Relaxed structures from a DFT study of SiH2Br2 adsorbed on Si-terminated C54-TiSi2(111)

They can include metastable forms and reference structures, such as a clean host or a free molecule. Learned potentials proposed many of the starting structures, and made any amorphous part.

A slab (Br2H2Si49Ti24), relaxed in rev-vdW-DF2 with the first 30 atoms held:
77
Lattice="11.8869 0 0 -3.2621 11.4608 0 0 0 25" pbc="T T F"
Si 0.07 2.651 6
Si 6.014 2.651 6
Si 2.945 6.471 6
Si 8.889 6.471 6
Si -0.123 10.292 6
Si 5.82 10.292 6
Si 3.042 1.896 6.934
Si 8.986 1.896 6.934
Si -0.026 5.716 6.934
Si 5.917 5.716 6.934
Si 2.849 9.536 6.934
Si 8.792 9.536 6.934
Ti 5.072 0.384 7.256
Ti 11.016 0.384 7.256
Ti 2.004 4.204 7.256
Ti 7.947 4.204 7.256
Ti -1.065 8.024 7.256
Ti 4.879 8.024 7.256
Ti -0.968 3.448 8.19
Ti 4.975 3.448 8.19
Ti 1.907 7.269 8.19
Ti 7.85 7.269 8.19
Ti -1.162 11.089 8.19
Ti 4.782 11.089 8.19
Si 1.062 1.936 8.512
Si 7.005 1.936 8.512
Si 3.937 5.757 8.512
Si 9.88 5.757 8.512
Si 0.868 9.577 8.512
Si 6.812 9.577 8.512
Si 3.996 1.208 9.447
Si 3.793 8.854 9.45
Si 9.95 1.207 9.456
Si 0.94 5.024 9.456
Si 6.862 5.046 9.453
Si -2.143 8.846 9.461
Si 2.936 3.448 9.725
Si -0.14 7.263 9.734
Si 5.79 7.283 9.714
Si 2.718 11.094 9.713
Si 8.681 11.092 9.738
Si 8.853 3.452 9.755
Si -0.021 2.69 10.515
Si 2.81 6.532 10.534
Si -0.255 10.335 10.539
Si 5.709 10.325 10.543
Si 5.897 2.735 10.622
Si 8.772 6.486 10.579
Ti 2.01 1.19 11.139
Ti 7.942 1.18 11.096
Ti -1.046 4.98 11.125
Ti 4.836 5.03 11.066
Ti 1.791 8.823 11.129
Ti 7.74 8.814 11.141
Ti 4.923 0.433 11.877
Ti 10.887 0.434 11.901
Ti 1.919 4.255 11.893
Ti -1.189 8.086 11.881
Ti 4.733 8.083 11.886
Ti 7.793 4.216 11.992
Si 3.975 2.755 12.241
Si 6.676 6.554 12.248
Si 3.634 10.379 12.202
Si 0.733 6.541 12.281
Si -2.311 10.386 12.259
Si 9.705 2.671 12.367
Si 0.188 2.644 12.861
Si 3.086 6.425 12.887
Si 0.024 10.236 12.903
Si 5.947 10.27 12.913
Si 8.998 6.518 12.963
Si 6.437 2.09 13.16
H 6.575 3.661 13.398
Si 9.186 4.456 14.19
H -1.274 4.485 14.635
Br 6.917 1.353 15.269
Br 8.052 4.729 16.133

A slab (Br2H2Si49Ti24), relaxed in rev-vdW-DF2 with the first 30 atoms held:
77
Lattice="11.8869 0 0 -3.2621 11.4608 0 0 0 25" pbc="T T F"
Si 0.07 2.651 6
Si 6.014 2.651 6
Si 2.945 6.471 6
Si 8.889 6.471 6
Si -0.123 10.292 6
Si 5.82 10.292 6
Si 3.042 1.896 6.934
Si 8.986 1.896 6.934
Si -0.026 5.716 6.934
Si 5.917 5.716 6.934
Si 2.849 9.536 6.934
Si 8.792 9.536 6.934
Ti 5.072 0.384 7.256
Ti 11.016 0.384 7.256
Ti 2.004 4.204 7.256
Ti 7.947 4.204 7.256
Ti -1.065 8.024 7.256
Ti 4.879 8.024 7.256
Ti -0.968 3.448 8.19
Ti 4.975 3.448 8.19
Ti 1.907 7.269 8.19
Ti 7.85 7.269 8.19
Ti -1.162 11.089 8.19
Ti 4.782 11.089 8.19
Si 1.062 1.936 8.512
Si 7.005 1.936 8.512
Si 3.937 5.757 8.512
Si 9.88 5.757 8.512
Si 0.868 9.577 8.512
Si 6.812 9.577 8.512
Si 3.997 1.211 9.457
Si 9.94 1.211 9.459
Si 0.929 5.031 9.458
Si 6.873 5.03 9.458
Si -2.14 8.851 9.459
Si 3.804 8.852 9.459
Si 2.922 3.452 9.736
Si 8.864 3.453 9.735
Si -0.148 7.273 9.736
Si 5.796 7.272 9.736
Si 2.727 11.093 9.735
Si 8.67 11.093 9.735
Si -0.05 2.704 10.537
Si 5.893 2.701 10.537
Si 2.825 6.524 10.537
Si 8.769 6.523 10.539
Si -0.242 10.343 10.538
Si 5.701 10.344 10.539
Ti 1.991 1.183 11.124
Ti 7.935 1.185 11.129
Ti -1.076 5.006 11.129
Ti 4.867 5.003 11.124
Ti 1.799 8.825 11.128
Ti 7.742 8.824 11.129
Ti 10.868 0.449 11.9
Ti 4.926 0.452 11.898
Ti 1.854 4.272 11.896
Ti 7.8 4.271 11.9
Ti -1.213 8.091 11.901
Ti 4.731 8.092 11.899
Si 3.801 2.752 12.263
Si 9.752 2.752 12.262
Si 0.739 6.574 12.264
Si 6.678 6.57 12.266
Si -2.33 10.393 12.264
Si 3.612 10.393 12.262
Si 0.203 2.599 12.895
Si 6.134 2.617 12.897
Si 3.078 6.426 12.895
Si 9.015 6.429 12.899
Si 5.947 10.248 12.899
Si 0.004 10.252 12.898
H 1.717 4.426 15.367
Br 2.781 1.629 15.876
Br 4.679 4.763 15.934
Si 2.699 3.812 16.298
H 2.353 3.997 17.728

A slab (Br2H2Si49Ti24), relaxed in rev-vdW-DF2 with the first 30 atoms held:
77
Lattice="11.8869 0 0 -3.2621 11.4608 0 0 0 25" pbc="T T F"
Si 0.07 2.651 6
Si 6.014 2.651 6
Si 2.945 6.471 6
Si 8.889 6.471 6
Si -0.123 10.292 6
Si 5.82 10.292 6
Si 3.042 1.896 6.934
Si 8.986 1.896 6.934
Si -0.026 5.716 6.934
Si 5.917 5.716 6.934
Si 2.849 9.536 6.934
Si 8.792 9.536 6.934
Ti 5.072 0.384 7.256
Ti 11.016 0.384 7.256
Ti 2.004 4.204 7.256
Ti 7.947 4.204 7.256
Ti -1.065 8.024 7.256
Ti 4.879 8.024 7.256
Ti -0.968 3.448 8.19
Ti 4.975 3.448 8.19
Ti 1.907 7.269 8.19
Ti 7.85 7.269 8.19
Ti -1.162 11.089 8.19
Ti 4.782 11.089 8.19
Si 1.062 1.936 8.512
Si 7.005 1.936 8.512
Si 3.937 5.757 8.512
Si 9.88 5.757 8.512
Si 0.868 9.577 8.512
Si 6.812 9.577 8.512
Si 0.91 5.048 9.444
Si 3.993 1.211 9.451
Si 9.929 1.206 9.454
Si 6.871 5.036 9.452
Si -2.152 8.853 9.453
Si 3.803 8.857 9.459
Si 2.908 3.462 9.748
Si 8.866 3.458 9.732
Si -0.15 7.282 9.739
Si 5.797 7.275 9.732
Si 2.727 11.096 9.734
Si 8.66 11.092 9.728
Si -0.059 2.701 10.52
Si 5.913 2.699 10.523
Si 2.848 6.518 10.546
Si 8.759 6.521 10.538
Si -0.249 10.323 10.538
Si 5.693 10.34 10.539
Ti 1.982 1.158 11.08
Ti 7.934 1.185 11.136
Ti -1.089 5 11.136
Ti 4.889 4.994 11.13
Ti 1.79 8.827 11.136
Ti 7.736 8.826 11.125
Ti 4.935 0.444 11.893
Ti 10.865 0.461 11.899
Ti 7.789 4.282 11.887
Ti -1.244 8.106 11.886
Ti 4.749 8.103 11.887
Ti 1.89 4.282 12.017
Si 3.797 2.705 12.211
Si 9.731 2.767 12.265
Si 0.673 6.603 12.261
Si 6.661 6.569 12.29
Si -2.34 10.406 12.262
Si 3.618 10.391 12.264
Si 0.167 2.621 12.859
Si 6.107 2.643 12.893
Si 9 6.439 12.897
Si 3.013 6.574 12.908
Si -0.015 10.294 12.901
Si 5.954 10.259 12.901
H 2.682 4.96 13.513
Si 2.222 3.406 14.502
H 2.072 1.958 14.867
Br 4.189 3.909 15.615
Br 0.675 4.478 15.816

A slab (Br2H2Si49Ti24), relaxed in rev-vdW-DF2 with the first 30 atoms held:
77
Lattice="11.8869 0 0 -3.2621 11.4608 0 0 0 25" pbc="T T F"
Si 0.07 2.651 6
Si 6.014 2.651 6
Si 2.945 6.471 6
Si 8.889 6.471 6
Si -0.123 10.292 6
Si 5.82 10.292 6
Si 3.042 1.896 6.934
Si 8.986 1.896 6.934
Si -0.026 5.716 6.934
Si 5.917 5.716 6.934
Si 2.849 9.536 6.934
Si 8.792 9.536 6.934
Ti 5.072 0.384 7.256
Ti 11.016 0.384 7.256
Ti 2.004 4.204 7.256
Ti 7.947 4.204 7.256
Ti -1.065 8.024 7.256
Ti 4.879 8.024 7.256
Ti -0.968 3.448 8.19
Ti 4.975 3.448 8.19
Ti 1.907 7.269 8.19
Ti 7.85 7.269 8.19
Ti -1.162 11.089 8.19
Ti 4.782 11.089 8.19
Si 1.062 1.936 8.512
Si 7.005 1.936 8.512
Si 3.937 5.757 8.512
Si 9.88 5.757 8.512
Si 0.868 9.577 8.512
Si 6.812 9.577 8.512
Si 3.997 1.21 9.458
Si 9.941 1.21 9.458
Si 0.929 5.031 9.459
Si 6.873 5.031 9.458
Si -2.14 8.851 9.458
Si 3.803 8.852 9.458
Si 2.92 3.452 9.735
Si 8.864 3.452 9.736
Si -0.149 7.273 9.736
Si 5.796 7.272 9.735
Si 2.727 11.093 9.736
Si 8.67 11.092 9.735
Si -0.049 2.703 10.539
Si 5.894 2.702 10.538
Si 2.824 6.523 10.533
Si 8.769 6.523 10.54
Si -0.242 10.342 10.54
Si 5.7 10.344 10.535
Ti 1.992 1.184 11.127
Ti 7.936 1.184 11.128
Ti -1.077 5.004 11.129
Ti 4.865 5.003 11.123
Ti 1.799 8.825 11.129
Ti 7.741 8.825 11.127
Ti 4.922 0.45 11.901
Ti 10.871 0.452 11.899
Ti 1.856 4.27 11.899
Ti 7.8 4.27 11.899
Ti -1.214 8.09 11.901
Ti 4.73 8.093 11.897
Si 3.806 2.753 12.264
Si 9.751 2.752 12.263
Si 0.737 6.573 12.266
Si 6.678 6.571 12.255
Si -2.33 10.392 12.263
Si 3.611 10.395 12.265
Si 0.199 2.609 12.9
Si 6.142 2.608 12.897
Si 3.074 6.423 12.89
Si 9.014 6.427 12.9
Si 0.006 10.245 12.901
Si 5.944 10.256 12.893
H 6.946 7.896 15.312
Br 5.501 5.28 15.874
Br 4.108 8.654 16.098
Si 5.949 7.417 16.303
H 6.422 7.521 17.705

A slab (Br2H2Si49Ti24), relaxed in rev-vdW-DF2 with the first 30 atoms held:
77
Lattice="11.8869 0 0 -3.2621 11.4608 0 0 0 25" pbc="T T F"
Si 0.07 2.651 6
Si 6.014 2.651 6
Si 2.945 6.471 6
Si 8.889 6.471 6
Si -0.123 10.292 6
Si 5.82 10.292 6
Si 3.042 1.896 6.934
Si 8.986 1.896 6.934
Si -0.026 5.716 6.934
Si 5.917 5.716 6.934
Si 2.849 9.536 6.934
Si 8.792 9.536 6.934
Ti 5.072 0.384 7.256
Ti 11.016 0.384 7.256
Ti 2.004 4.204 7.256
Ti 7.947 4.204 7.256
Ti -1.065 8.024 7.256
Ti 4.879 8.024 7.256
Ti -0.968 3.448 8.19
Ti 4.975 3.448 8.19
Ti 1.907 7.269 8.19
Ti 7.85 7.269 8.19
Ti -1.162 11.089 8.19
Ti 4.782 11.089 8.19
Si 1.062 1.936 8.512
Si 7.005 1.936 8.512
Si 3.937 5.757 8.512
Si 9.88 5.757 8.512
Si 0.868 9.577 8.512
Si 6.812 9.577 8.512
Si 0.911 5.047 9.439
Si 3.999 1.207 9.46
Si 9.933 1.204 9.455
Si 6.877 5.036 9.453
Si -2.142 8.851 9.458
Si 3.799 8.85 9.46
Si 2.898 3.45 9.735
Si 8.873 3.458 9.732
Si -0.146 7.286 9.734
Si 5.795 7.273 9.725
Si 2.735 11.099 9.744
Si 8.662 11.088 9.721
Si -0.053 2.735 10.526
Si 5.94 2.722 10.52
Si 2.81 6.505 10.531
Si 8.761 6.528 10.545
Si -0.233 10.33 10.545
Si 5.693 10.343 10.547
Ti 1.969 1.164 11.105
Ti -1.095 5.015 11.111
Ti 4.886 5.014 11.132
Ti 1.804 8.813 11.147
Ti 7.739 8.825 11.121
Ti 7.944 1.192 11.153
Ti 4.939 0.445 11.908
Ti 10.865 0.427 11.891
Ti 7.816 4.272 11.888
Ti -1.205 8.081 11.901
Ti 4.752 8.091 11.889
Ti 1.87 4.259 11.983
Si 3.798 2.712 12.202
Si 0.748 6.555 12.246
Si -2.326 10.376 12.24
Si 9.803 2.767 12.275
Si 6.704 6.577 12.268
Si 3.628 10.388 12.26
Si 0.246 2.463 12.874
Si 6.12 2.635 12.889
Si 9.043 6.415 12.906
Si 3.1 6.479 12.902
Si 5.956 10.243 12.915
Si -0.001 10.274 12.909
H 2.938 3.578 13.352
Si 1.232 4.418 14.485
H -0.02 5.08 14.975
Br 1.181 2.435 15.72
Br 2.828 5.609 15.73
